Relaxed crystal structures

Ba8In8O19 (Cm), relaxed in r2SCAN+rVV10:
{"group": "Cm", "cell": {"a": 8.594, "b": 16.526, "c": 8.463, "beta": 91.66}, "sites": [["Ba", "4b", 0, 0.1369, 0], ["Ba", "4b", -0.0007, 0.3599, 0.5025], ["Ba", "4b", 0.0178, 0.3616, 0.9899], ["Ba", "4b", 0.0223, 0.1451, 0.4884], ["In", "2a", 0.2399, 0, 0.7789], ["In", "2a", 0.2988, 0, 0.2271], ["In", "2a", 0.7502, 0, 0.3309], ["In", "2a", 0.7995, 0, 0.6846], ["In", "4b", 0.258, 0.2525, 0.2425], ["In", "4b", 0.2572, 0.2526, 0.7448], ["O", "2a", 0.0046, 0, 0.8261], ["O", "2a", 0.3632, 0, 0.9931], ["O", "2a", 0.5069, 0, 0.3554], ["O", "4b", 0.007, 0.2409, 0.7477], ["O", "4b", 0.0075, 0.2595, 0.2478], ["O", "4b", 0.2152, 0.1137, 0.2614], ["O", "4b", 0.2188, 0.3882, 0.761], ["O", "4b", 0.26, 0.2586, 0.4932], ["O", "4b", 0.2616, 0.2426, 0.9939], ["O", "4b", 0.2747, 0.1148, 0.7019], ["O", "4b", 0.2822, 0.3899, 0.2174]]}

Tl2BaO2 (R-3m), relaxed in r2SCAN+rVV10:
{"group": "R-3m", "cell": {"a": 3.747, "c": 27.433}, "sites": [["Tl", "6c", 0, 0, 0.2227], ["Ba", "3a", 0, 0, 0], ["O", "6c", 0, 0, 0.3905]]}

Ba2ZrO4 (I4/mmm), relaxed in r2SCAN+rVV10:
{"group": "I4/mmm", "cell": {"a": 4.181, "c": 13.429}, "sites": [["Ba", "4e", 0, 0, 0.3525], ["Zr", "2a", 0, 0, 0], ["O", "4c", 0, 0.5, 0], ["O", "4e", 0, 0, 0.1576]]}

Ba(OH)2 (P21/c), relaxed in r2SCAN+rVV10:
{"group": "P2_1/c", "cell": {"a": 6.72, "b": 7.815, "c": 10.966, "beta": 122.46}, "sites": [["Ba", "4e", 0.0376, 0.0511, 0.3192], ["Ba", "4e", 0.3569, 0.6444, 0.6048], ["O", "4e", 0.1152, 0.1591, 0.1067], ["O", "4e", 0.2635, 0.1362, 0.9157], ["O", "4e", 0.2976, 0.5071, 0.1204], ["O", "4e", 0.3139, 0.7022, 0.8417], ["H", "4e", 0.1842, 0.2275, 0.6212], ["H", "4e", 0.1951, 0.1474, 0.9753], ["H", "4e", 0.4298, 0.0379, 0.6172], ["H", "4e", 0.4614, 0.7378, 0.4049]]}

Ba4Hf3O10 (I4/mmm), relaxed in r2SCAN+rVV10:
{"group": "I4/mmm", "cell": {"a": 4.162, "c": 30.057}, "sites": [["Ba", "4e", 0, 0, 0.2962], ["Ba", "4e", 0, 0, 0.4312], ["Hf", "2a", 0, 0, 0], ["Hf", "4e", 0, 0, 0.1394], ["O", "4c", 0, 0.5, 0], ["O", "4e", 0, 0, 0.0693], ["O", "4e", 0, 0, 0.2085], ["O", "8g", 0, 0.5, 0.1386]]}
